Relaxed structures: GaSi on amorphous ZrO2

The learned potential PET-MAD made the oxide and the electrode by melting and quenching. DFT then relaxed the atoms toward forces of 0.1 eV/Å.

A periodic stack of oxide and electrode (Ga37O84Si37Zr42), relaxed in r2SCAN:
200
Lattice="10.5 0 0 0 10.5 0 0 0 28.1263" pbc="T T T"
Zr 3.482 2.97 0.126
O 6.754 5.817 0.091
Zr 1.111 6.327 0.225
Zr 10.091 2.757 0.843
O 7.961 8.13 0.832
Zr 9.377 9.71 0.818
Zr 6.801 1.583 0.94
O 0.343 8.1 0.983
O 0.504 4.629 1.091
O 5.319 3.27 1.229
O 3.609 0.972 1.258
O 0.268 0.776 1.381
O 8.051 3.333 1.431
O 5.127 8.652 1.361
O 7.586 10.414 1.748
Zr 6.819 4.951 1.892
O 4.873 5.998 1.854
O 2.619 9.231 2.033
O 2.706 3.211 2.08
O 2.115 6.432 2.123
Zr 1.999 0.642 2.507
Zr 6.984 8.596 2.547
Zr 3.83 7.613 2.686
O 0.016 2.963 2.931
O 9.312 8.875 2.927
O 5.924 1.456 2.955
O 7.639 6.565 2.953
Zr 0.775 8.019 3.019
Zr 1.402 4.585 3.085
Zr 4.463 2.989 3.277
O 10.456 6.105 3.454
O 6.119 4.285 3.741
O 0.949 10.022 3.839
O 5.348 8.031 3.909
O 8.636 1.218 3.975
O 3.111 1.448 4.074
O 3.323 4.577 4.191
O 2.488 7.762 4.29
O 7.398 9.425 4.544
Zr 8.841 6.593 4.616
Zr 6.691 1.05 4.752
Zr 9.694 2.848 4.829
Zr 9.607 10.097 4.756
O 0.964 3.973 5.063
O 8.648 4.669 5.069
O 10.349 8.02 5.185
O 5.157 2.53 5.289
Zr 6.576 4.36 5.747
O 6.98 6.548 5.71
O 10.454 1.31 5.819
O 5.319 10.416 5.834
O 7.653 2.506 5.922
Zr 5.885 8.35 5.881
Zr 3.586 1.072 6.011
Zr 2.721 4.393 6.106
Zr 1.974 8.076 6.191
O 2.28 10.1 6.466
O 4.047 7.99 6.627
O 1.883 6.1 6.678
O 2.825 2.615 6.942
O 4.834 4.834 6.883
Ga 8.864 9.543 7.419
Ga 10.467 1.607 7.838
Ga 7.871 1.72 7.826
Ga 1.57 10.326 8.391
Si 7.987 4.395 8.541
Si 6.94 8.599 8.542
Si 4.962 5.163 8.565
Ga 1.045 6.089 8.564
Si 0.162 8.359 8.633
Ga 4.337 8.457 8.641
Ga 10.45 3.876 8.912
Si 6.894 6.391 9.161
Si 5.877 1.282 9.261
Si 3.715 0.364 9.477
Si 3.231 6.444 9.517
Si 6.087 3.494 9.8
Si 7.12 10.105 10.376
Ga 0.329 1.994 10.898
Ga 8.683 4.01 10.994
Si 2.749 1.93 11.059
Ga 0.162 8.274 11.09
Ga 9.346 10.407 11.265
Si 6.46 6.638 11.476
Ga 0.405 5.225 11.57
Si 2.797 5.782 11.717
Si 3.7 10.07 11.744
Si 5.892 4.38 11.959
Ga 8.842 6.775 12.008
Si 5.853 8.978 11.998
Si 3.711 3.71 12.364
Ga 8.706 2.012 12.632
Si 1.93 8.835 12.68
Ga 4.112 1.373 13.542
Ga 0.425 3.268 13.459
Ga 6.387 2.597 13.656
Si 3.13 7.079 13.654
Si 9.05 10.08 13.788
Ga 10.073 5.827 14.097
Ga 6.664 9.182 14.26
Si 0.791 9.89 14.464
Si 1.809 1.482 14.63
Ga 3.804 4.122 14.806
Ga 5.176 6.979 15.045
Ga 7.902 7.018 14.97
Si 8.372 1.462 15.107
Ga 8.773 3.955 15.196
Ga 6.284 4.608 15.344
Si 1.505 6.583 15.257
Ga 6.367 0.403 16.112
Ga 3.747 0.802 16.201
Si 2.062 4.649 16.413
Si 1.281 8.609 16.422
Ga 5.205 2.747 16.89
Ga 1.39 2.288 16.975
Si 9.44 2.028 17.168
Ga 8.657 6.864 17.345
Si 4.608 7.27 17.432
Si 3.307 9.271 17.497
Ga 9.922 4.508 17.567
Ga 7.081 4.856 17.821
Ga 6.941 9.348 18.126
Si 3.245 5.465 18.235
Si 10.368 8.263 18.227
Ga 7.662 1.267 18.763
Si 6.48 7.055 18.916
Si 4.238 3.501 19.086
Si 2.083 2.662 19.29
Ga 9.694 10.36 19.303
Si 0.991 4.791 19.43
Si 6.483 3.222 19.517
Ga 1.805 7.341 19.482
Si 3.181 9.397 19.885
Ga 1.398 0.618 20.279
Ga 5.682 9.717 20.263
O 6.762 3.613 21.119
O 4.781 5.82 21.452
O 8.573 5.792 21.613
O 5.554 0.573 21.668
O 6.961 8.789 21.682
Zr 6.704 6.755 21.781
O 1.159 7.552 21.893
Zr 0.08 5.837 22.042
O 3.49 2.53 22.155
Zr 4.996 3.883 22.235
O 8.197 1.702 22.257
O 10.352 3.686 22.27
O 1.489 0.896 22.451
O 2.082 5.102 22.49
Zr 8.316 3.643 22.559
Zr 3.374 6.824 22.642
Zr 0.85 9.431 22.619
Zr 7.263 0.096 22.803
Zr 3.798 0.449 22.754
Zr 1.689 3.086 22.941
O 2.974 9.107 22.926
O 9.313 9.651 22.989
O 6.721 4.979 23.224
O 5.31 7.437 23.259
O 5.746 2.658 23.938
O 4.173 4.812 23.869
O 10.184 5.988 23.967
O 5.468 10.309 24.136
O 3.179 1.266 24.543
O 8.659 3.545 24.583
O 3.067 7.044 24.637
O 0.737 9.004 24.64
O 7.801 0.575 24.86
O 1.586 3.525 24.922
Zr 5.492 8.351 25.032
O 7.567 8.358 25.086
Zr 9.256 9.62 25.066
Zr 6.161 4.452 25.168
O 10.302 0.936 25.549
Zr 5.174 1.471 25.634
Zr 3.018 5.031 25.562
Zr 9.755 5.147 25.71
O 7.769 5.679 25.768
Zr 8.615 2.098 26.041
O 4.989 5.958 25.983
Zr 2.151 8.317 25.973
O 3.944 9.312 25.97
Zr 1.737 1.339 26.098
O 4.304 3.44 26.166
O 1.354 6.222 26.267
O 6.71 2.759 26.431
O 3.637 1.278 27.001
O 9.738 3.508 26.996
O 9.275 9.047 27.004
Zr 7.883 7.351 27.103
O 5.88 8.041 27.052
O 1.807 10.039 27.083
O 9.667 6.322 27.39
O 5.811 0.514 27.627
O 1.524 2.496 27.745
O 3.145 5.05 27.775
O 3.034 7.725 27.842
O 8.687 1.276 28.015
Zr 4.809 6.532 27.981
Zr 3.936 9.885 28.122

A periodic stack of oxide and electrode (Ga37O84Si37Zr42), relaxed in r2SCAN:
200
Lattice="10.5 0 0 0 10.5 0 0 0 27.7781" pbc="T T T"
Zr 2.032 3.277 0.2
O 5.691 9.649 0.297
Zr 6.994 0.878 0.419
O 2.895 1.324 0.53
Zr 6.66 5.565 0.451
Zr 9.23 3.166 0.69
O 0.461 4.485 0.983
O 2.713 6.247 1.147
O 10.446 7.098 1.232
Zr 8.891 8.634 1.359
O 0.065 1.988 1.557
O 8.443 4.964 1.631
Zr 1.812 8.27 1.574
O 7.524 2.605 1.653
O 5.511 1.088 2.014
O 0.21 9.525 1.995
O 3.168 3.423 2.062
O 5.696 4.965 2.145
O 8.201 0.007 2.176
O 3.227 9.71 2.232
Zr 3.573 1.447 2.516
O 7.757 7.55 2.561
Zr 10.311 5.558 2.774
Zr 3.548 5.354 2.877
Zr 10.246 0.737 3.061
Zr 7.233 4.131 3.254
O 2.389 7.482 3.351
O 1.705 1.222 3.51
O 5.847 9.412 3.628
Zr 6.874 0.716 3.712
O 1.551 4.952 3.702
O 4.784 6.866 3.766
O 8.706 1.857 3.971
O 10.264 7.182 3.98
Zr 3.956 8.836 3.986
O 6.109 2.722 4.072
O 9.096 4.618 4.125
Zr 6.998 7.86 4.362
O 4.066 0.804 4.519
O 3.994 4.299 4.662
O 8.055 9.669 4.72
O 6.867 5.677 4.859
O 0.009 0.1 5.137
Zr 1.305 7.348 5.232
O 2.476 9.215 5.315
Zr 2.016 0.789 5.51
O 0.534 2.682 5.678
Zr 1.9 4.212 5.697
Zr 4.995 2.474 5.814
Zr 4.896 5.85 5.828
O 2.842 6.178 5.824
O 5.237 7.99 5.849
O 6.796 1.201 5.894
Zr 9.107 2.196 5.952
O 8.259 7.577 6.031
O 0.342 5.595 6.113
Zr 8.832 5.605 6.079
O 2.965 2.501 6.181
Zr 9.182 9.449 6.376
O 8.386 3.808 6.771
O 0.398 8.342 6.823
O 5.419 4.151 6.869
Ga 6.289 0.062 7.422
O 9.245 0.815 7.366
Si 5.274 8.308 7.539
Si 1.368 8.538 8.258
Si 2.192 0.186 8.382
Si 3.337 7.156 8.399
Ga 4.463 1.229 8.519
Ga 6.768 6.735 8.651
Ga 5.767 4.448 8.874
Si 1.935 4.237 9.022
Si 9.171 6.335 9.129
Si 7.985 9.342 9.096
Ga 9.416 1.136 9.372
Ga 9.974 4.03 9.493
Si 3.923 3.165 9.785
Si 10.122 8.426 9.838
Ga 3.909 9.413 9.875
Ga 6.76 1.041 9.958
Ga 1.328 1.743 9.958
Si 7.738 3.373 10.439
Si 3.255 6.977 10.763
Ga 6.145 8.821 10.842
Ga 7.601 6.55 11.067
Si 1.797 5.2 11.26
Si 4.793 3.129 11.982
Si 10.484 9.019 12.116
Si 5.656 0.924 12.196
Si 1.789 1.74 12.308
Si 6.501 4.713 12.288
Ga 5.147 6.891 12.329
Ga 2.405 8.623 12.402
Ga 9.097 3.267 12.585
Si 10.466 5.356 12.736
Si 3.487 0.21 12.817
Si 9.136 7.259 12.75
Si 2.776 3.758 12.946
Ga 10.128 0.847 12.972
Ga 6.427 0.234 14.361
Ga 3.307 7.203 14.444
Si 7.345 4.704 14.495
Si 7.911 7 14.676
Ga 5.834 8.273 14.675
Ga 0.796 5.677 15.063
Ga 8.825 1.251 15.223
Ga 3.265 4.767 15.246
Ga 3.676 0.263 15.323
Ga 1.141 3.095 15.279
Ga 0.951 0.581 15.554
Ga 1.351 8.574 15.639
Ga 9.132 3.706 15.88
Ga 8.169 9.335 15.998
Ga 5.602 4.184 16.079
Si 5.665 1.676 16.235
Ga 9.68 7.101 16.35
Ga 4.015 8.56 16.562
Ga 3.332 2.521 16.783
Ga 6.264 8.965 17.617
Si 1.881 5.604 17.836
Si 0.138 0.727 17.922
Si 2.322 7.841 18.236
Ga 0.126 8.916 18.173
Si 6.384 0.804 18.335
Si 8.582 3.858 18.264
Ga 6.161 4.622 18.464
Si 8.554 1.571 18.614
Si 9.303 7.014 18.802
Ga 3.583 10.168 18.924
Si 10.467 5.022 19.108
Si 3.411 4.8 19.32
Si 7.091 7.541 19.342
Si 3.128 2.481 19.371
Si 5.427 2.555 19.678
Ga 4.937 6.633 19.834
Si 1.405 0.952 19.997
Ga 9.62 1.49 20.728
O 0.482 4.936 20.735
O 7.527 8.604 20.66
O 4.155 9.88 20.811
Zr 2.249 6.377 21.258
O 5.67 2.801 21.373
O 1.017 8.22 21.436
Zr 9.483 8.307 21.438
Zr 5.815 9.205 21.692
O 9.346 10.347 21.786
O 8.907 2.89 21.91
Zr 2.508 9.665 22.109
O 8.833 6.314 22.185
Zr 3.773 2.918 22.38
O 3.352 7.651 22.427
Zr 10.011 4.611 22.502
O 2.985 4.782 22.484
O 6.756 0.256 22.699
O 2.619 1.308 22.717
O 6.136 7.534 22.821
Zr 7.077 2.988 22.95
O 0.897 6.159 23.242
O 4.466 9.643 23.36
O 9.293 8.549 23.547
Zr 8.621 10.485 23.708
O 6.14 4.604 23.793
O 5.229 2.255 23.872
Zr 7.662 6.23 23.938
O 1.468 9.714 23.92
O 0.55 3.593 23.993
O 8.532 4.271 23.972
Zr 4.548 7.633 24.186
O 10.174 1.025 24.536
O 7.742 1.845 24.478
O 3.072 3.179 24.509
Zr 2.118 5.02 24.461
Zr 1.748 1.379 24.647
Zr 0.579 7.95 24.596
Zr 5.535 0.357 24.673
O 2.56 7.3 25.037
O 9.355 6.498 25.124
O 7.206 9.739 25.095
O 4.137 5.588 25.158
O 6.409 7.024 25.246
Zr 9.411 2.809 25.358
Zr 5.003 3.734 25.545
O 3.297 0.589 25.584
O 4.808 8.998 25.771
O 0.968 2.446 26.396
O 1.451 5.427 26.409
O 0.298 8.06 26.513
O 5.588 1.278 26.599
O 9.281 4.325 26.719
Zr 6.679 8.453 26.698
O 6.441 4.235 26.817
Zr 3.309 6.511 26.988
O 8.542 1.857 27.075
O 3.635 4.114 27.121
Zr 10.078 6.191 27.058
Zr 3.894 10.278 27.37
O 5.258 6.856 27.626
O 2.817 8.52 27.605
O 8.146 9.66 27.576
O 8.053 7.058 27.656

A periodic stack of oxide and electrode (Ga37O84Si37Zr42), relaxed in r2SCAN:
200
Lattice="10.5 0 0 0 10.5 0 0 0 27.8665" pbc="T T T"
O 2.696 2.52 0.067
Zr 3.67 4.455 0.135
O 5.512 5.58 0.112
Zr 7.27 2.458 0.292
O 9.128 3.718 0.274
O 1.483 8.58 0.425
O 0.617 1.145 0.787
O 9.438 9.237 0.815
O 2.708 6.006 1.01
O 5.861 0.634 1.1
O 8.363 0.949 1.083
O 3.208 0.219 1.339
O 7.844 6.196 1.27
Zr 5.782 7.126 1.403
O 1.007 3.733 1.684
O 0.001 6.237 1.691
O 4.384 8.541 1.748
O 7.099 8.697 1.919
Zr 2.302 2.05 2.116
O 7.097 3.483 2.09
O 3.726 3.837 2.237
Zr 2.208 9.066 2.193
Zr 9.365 4.332 2.293
Zr 9.802 0.453 2.39
Zr 8.999 7.612 2.384
Zr 5.175 10.18 2.846
Zr 1.98 5.275 2.857
O 1.433 0.429 3.091
O 0.047 8.939 3.093
O 9.727 2.453 3.174
Zr 5.491 2.975 3.232
O 5.625 6.387 3.202
O 2.221 7.298 3.223
O 4.023 1.423 3.327
O 8.502 5.741 3.52
O 6.443 1.246 3.787
O 0.239 4.791 4.033
O 3.439 9.459 4.033
O 8.87 0.05 4.165
O 2.081 2.763 4.191
O 6.165 9.257 4.436
O 8.567 7.865 4.581
O 2.907 5.46 4.778
Zr 6.401 7.21 4.795
Zr 2.51 0.634 4.948
O 5.431 3.821 4.968
Zr 0.141 2.877 5.123
Zr 2.709 7.587 5.146
Zr 9.419 5.951 5.34
Zr 10.17 9.271 5.294
Zr 7.258 0.199 5.368
O 0.498 7.255 5.389
O 0.507 0.929 5.51
O 8.894 3.824 5.831
O 4.655 7.467 5.816
O 1.768 9.352 5.902
Zr 3.267 3.851 5.982
O 7.266 5.844 5.973
O 3.643 1.805 6.169
O 1.379 3.742 6.465
Zr 6.924 3.895 6.521
O 6.68 1.79 6.556
O 8.729 9.793 6.637
Ga 5.013 0.917 7.209
Ga 5.061 8.831 7.315
O 4.88 4.247 7.429
Ga 2.335 8.962 7.935
Ga 7.661 8.837 8.036
Ga 1.128 6.786 8.19
Si 9.109 6.821 8.227
Si 4.3 4.706 8.944
Si 0.706 2.388 8.979
Si 8.034 4.844 9.043
Ga 1.863 4.558 9.059
Si 2.089 0.506 9.196
Si 4.401 1.013 9.436
Ga 4.553 7.364 9.43
Ga 8.817 2.47 9.463
Ga 8.027 0.141 10.242
Ga 10.258 7.717 10.309
Ga 6.215 5.488 10.467
Ga 6.84 8.264 10.523
Si 4.672 2.958 10.638
Ga 2.345 7.447 10.896
Ga 0.174 10.195 10.912
Ga 9.686 5.095 11.074
Ga 4.844 9.795 11.104
Ga 0.201 2.227 11.521
Si 1.6 4.662 11.508
Ga 2.594 0.19 11.816
Si 2.937 2.735 12.236
Si 8.622 7.559 12.171
Si 6.208 2.44 12.381
Ga 8.479 3.29 12.515
Si 7.06 0.203 12.624
Ga 6.232 6.505 12.728
Si 2.053 6.233 13.177
Ga 1.621 8.904 13.428
Si 5.865 8.828 13.595
Ga 8.677 5.52 13.687
Si 10.228 2.146 14.014
Si 4.597 2.996 14.036
Ga 9.645 8.927 13.984
Si 8.563 0.63 14.444
Si 3.668 5.16 14.533
Si 3.756 8.819 14.663
Ga 6.32 4.973 14.795
Ga 0.322 6.077 14.949
Ga 1.562 0.904 15.037
Si 0.209 3.724 15.669
Si 6.65 8.047 15.81
Si 3.729 1.895 15.943
Si 4.479 6.917 15.93
Si 2.425 3.925 16.168
Ga 9.013 7.632 16.17
Si 7.643 1.238 16.509
Si 4.058 10.182 16.533
Ga 6.568 3.476 16.789
Ga 0.478 9.863 16.794
Ga 1.056 7.316 17.089
Si 6.28 9.957 17.178
Si 10.14 3.324 17.868
Si 9.502 1.076 17.976
Si 4.571 2.755 18.014
Ga 6.457 6.22 18.174
Si 4.019 6.68 18.24
Si 3.03 4.473 18.359
Ga 8.149 4.449 18.595
Ga 9.032 7.069 18.659
Ga 3.71 9.13 18.724
Si 0.725 6.123 19.268
Si 1.131 3.851 19.592
Ga 1.355 9.506 19.595
Ga 9.015 9.508 19.583
Si 6.146 9.733 19.555
Si 5.476 1.521 19.816
Ga 7.429 2.941 20.341
Si 9.259 1.35 20.407
O 1.342 6.844 20.685
O 4.426 1.567 21.208
O 4.085 4.747 21.24
O 1.918 10.007 21.432
Zr 4.022 9.904 21.531
O 9.332 5.043 21.913
Zr 3.04 6.327 21.866
O 4.146 7.92 21.86
O 6.948 3.787 21.96
O 9.531 8.517 22.08
Zr 0.08 3.372 22.177
Zr 4.955 3.351 22.249
Zr 0.136 10.392 22.317
Zr 10.421 6.73 22.371
Zr 7.479 8.941 22.473
O 6.849 6.915 22.637
O 5.82 10.028 22.654
O 0.982 1.786 22.966
O 1.304 4.889 22.97
O 1.607 7.572 23.199
O 8.696 0.082 23.4
Zr 7.918 4.885 23.442
O 3.486 10.297 23.64
O 3.741 5.907 23.724
O 3.653 2.992 23.796
O 9.018 3.183 23.873
O 5.887 4.515 23.986
O 9.331 6.555 24.041
O 6.441 1.668 24.239
Zr 5.554 6.787 24.184
O 0.911 10.116 24.208
O 7 8.704 24.481
Zr 2.264 1.281 24.553
Zr 5.315 10.176 24.691
Zr 2.22 8.546 24.834
Zr 8.438 1.377 24.89
Zr 2.36 4.799 24.901
O 4.343 8.285 24.874
O 7.208 6.146 25.292
O 1.52 2.954 25.436
Zr 5.438 3.052 25.449
O 4.237 1.318 25.591
Zr 8.712 7.813 25.606
O 2.216 6.712 25.811
O 4.028 4.475 26.003
O 0.321 8.275 26.046
O 8.809 9.817 26.181
O 10.08 1.507 26.268
O 2.22 10.422 26.31
O 7.219 3.694 26.381
O 7.201 1.116 26.602
O 9.513 6.247 26.829
O 5.416 9.792 26.796
O 1.516 4.747 27.029
Zr 0.216 10.093 27.092
O 7.337 7.816 27.197
Zr 7.649 5.528 27.255
Zr 0.608 2.918 27.396
Zr 0.945 6.708 27.514
Zr 4.247 0.767 27.584
O 5.192 2.731 27.65
Zr 7.389 9.819 27.841

A periodic stack of oxide and electrode (Ga37O84Si37Zr42), relaxed in r2SCAN:
200
Lattice="10.5 0 0 0 10.5 0 0 0 27.5989" pbc="T T T"
O 5.729 4.242 0.005
O 1.922 6.045 0.032
Zr 7.359 5.754 0.143
Zr 0.15 7.519 0.083
O 8.854 2.486 0.3
Zr 3.731 9.568 0.349
Zr 6.763 2.476 0.574
Zr 3.921 5.768 0.594
O 7.699 0.113 0.738
O 8.102 7.405 1.131
O 5.065 1.664 1.233
O 0.352 3.859 1.438
O 3.453 7.722 1.397
O 10.487 1.161 1.612
O 0.01 9.042 1.559
O 2.776 0.256 1.676
O 7.723 4.356 1.679
O 5.525 9.188 1.678
O 3.132 4.186 1.78
O 5.478 6.067 2.026
O 0.188 6.573 2.019
Zr 9.372 2.686 2.468
O 7.415 1.945 2.591
Zr 3.75 2.231 2.631
Zr 1.092 0.03 2.81
Zr 1.351 5.079 2.839
Zr 6.763 10.466 2.818
Zr 4.586 7.706 3.107
Zr 9.517 7.821 3.207
O 8.543 9.652 3.192
Zr 6.683 5.014 3.349
O 5.096 3.59 3.673
O 2.921 6.375 3.746
O 5.046 0.929 3.809
O 2.204 1.466 3.803
O 10.344 3.952 3.816
O 8.084 6.397 3.86
O 10.094 1.373 4.03
O 5.988 8.859 4.167
O 0.51 9.116 4.247
O 2.343 3.945 4.43
O 3.322 8.865 4.364
O 7.786 3.757 4.595
O 5.465 6.307 4.641
O 0.254 6.444 4.604
O 7.321 0.604 5.018
Zr 6.188 2.347 5.089
Zr 3.892 4.96 5.229
Zr 9.216 10.369 5.228
Zr 0.945 2.55 5.269
Zr 1.813 7.688 5.315
Zr 9.305 5.077 5.432
O 8.682 8.416 5.357
Zr 4.674 9.979 5.512
Zr 6.992 7.493 5.712
O 5.426 3.984 6.2
O 4.781 1.331 6.313
O 0.336 0.862 6.44
O 10.478 3.852 6.416
O 2.849 6.187 6.423
O 7.879 5.927 6.521
O 5.76 8.789 6.749
Ga 3.129 2.074 7.115
Ga 7.58 1.072 7.618
Ga 2.603 9.452 7.642
Si 0.142 8.267 7.711
Si 10.074 0.145 7.78
Ga 6.397 3.439 7.897
Ga 2.806 5.35 8.291
Ga 6.553 9.499 8.518
Si 8.455 8.048 8.941
Si 8.444 4.006 9.154
Si 3.188 0.86 9.255
Ga 4.21 3.388 9.305
Ga 5.427 5.842 9.33
Ga 3.622 7.792 9.319
Si 1.183 6.888 9.378
Ga 0.229 4.637 9.61
Si 7.765 6.081 9.963
Si 9.937 0.762 10.057
Si 5.061 10.347 10.213
Si 8.343 2.329 10.817
Si 1.596 1.204 10.912
Si 9.126 9.216 10.856
Si 6.479 1.14 11.621
Si 1.256 3.47 11.563
Ga 4.681 4.384 11.604
Ga 2.2 7.13 11.663
Si 4.119 8.761 11.738
Si 6.576 5.991 12.047
Ga 9.145 5.62 12.343
Ga 10.377 7.866 12.422
Ga 1.863 9.8 12.491
Si 7.516 9.754 12.511
Si 9.723 3.084 12.635
Ga 2.611 4.999 12.892
Si 5.959 8.041 13.039
Si 5.446 2.552 13.14
Ga 2.783 2.058 13.29
Ga 6.942 4.361 13.928
Ga 3.827 9.764 14.238
Ga 10.116 1.488 14.476
Si 8.571 10.119 14.548
Si 9.134 3.981 14.843
Ga 9.818 7.905 14.863
Ga 1.279 9.498 14.976
Ga 4.761 1.325 15.191
Si 3.102 4.687 15.231
Ga 5.625 7.847 15.539
Ga 5.416 5.253 15.551
Si 6.88 0.524 16.014
Ga 10.15 5.81 16.224
Si 1.179 1.38 16.285
Si 3.213 8.323 16.263
Si 8.133 2.456 16.434
Si 3.099 2.688 16.439
Si 2.077 6.285 16.58
Ga 7.935 8.487 16.552
Ga 1.518 9.876 17.594
Ga 6.876 4.038 17.846
Ga 5.76 6.341 17.813
Ga 9.817 1.639 17.904
Si 6.249 10.359 18.194
Si 9.833 8.815 18.292
Si 9.207 4.805 18.374
Ga 3.882 9.563 18.594
Si 3.006 3.396 18.726
Si 2.658 5.784 18.796
Ga 0.596 3.288 19.163
Ga 6.198 2.166 19.302
Ga 0.239 6.596 19.279
Ga 7.769 6.616 19.33
Si 4.258 7.348 19.463
Si 7.575 9.087 19.67
Ga 3.784 1.291 19.828
Si 9.384 0.183 19.862
O 0.134 10.32 21.01
O 7.117 2.366 21.081
O 0.249 3.053 21.113
O 4.768 7.23 21.059
O 7.333 6.071 21.174
O 0.095 6.646 21.425
O 2.516 1.278 21.473
Zr 7.329 0.406 21.743
O 5.028 4.38 21.686
O 2.417 4.906 21.789
Zr 7.033 4.17 21.892
Zr 0.242 8.543 22.081
O 5.688 9.554 22.072
Zr 0.404 4.776 22.237
Zr 6.886 7.771 22.18
O 2.204 8.85 22.204
Zr 3.503 3.071 22.278
Zr 3.763 10.179 22.333
Zr 0.605 1.441 22.355
O 8.448 9.219 22.45
Zr 3.909 6.08 22.524
O 9.124 1.371 22.926
O 8.874 4.534 22.889
O 4.187 1.45 23.431
O 1.588 2.955 23.397
O 5.62 6.76 23.546
O 6.609 3.436 23.788
O 8.316 7.192 23.78
O 3.897 4.4 23.931
O 1.569 0.47 24.015
O 6.894 0.464 23.969
O 0.039 8.952 24.006
O 0.508 5.467 24.112
O 3.032 7.066 24.107
O 4.173 9.433 24.28
Zr 8.137 2.128 24.552
Zr 8.542 9.333 24.579
Zr 8.983 5.59 24.729
Zr 1.942 9.143 25.12
Zr 5.102 0.711 25.232
Zr 2.172 2.007 25.327
Zr 4.971 7.663 25.313
O 9.29 3.545 25.357
Zr 5.399 4.056 25.407
O 6.808 8.645 25.376
Zr 2.097 5.828 25.5
O 8.97 0.557 25.628
O 7.13 5.349 25.713
O 4.144 2.497 25.809
O 0.833 7.362 25.751
O 1.679 3.903 26.045
O 3.073 0.282 26.147
O 6.609 2.144 26.091
O 4.158 5.656 26.112
O 3.329 8.181 26.435
O 0.645 1.706 26.643
O 9.035 8.744 26.697
O 5.389 9.994 26.848
O 9.45 5.69 26.944
O 1.01 9.502 26.956
Zr 10.442 3.617 27.095
O 5.824 7.157 27.261
Zr 9.881 0.205 27.477
Zr 7.077 8.867 27.539
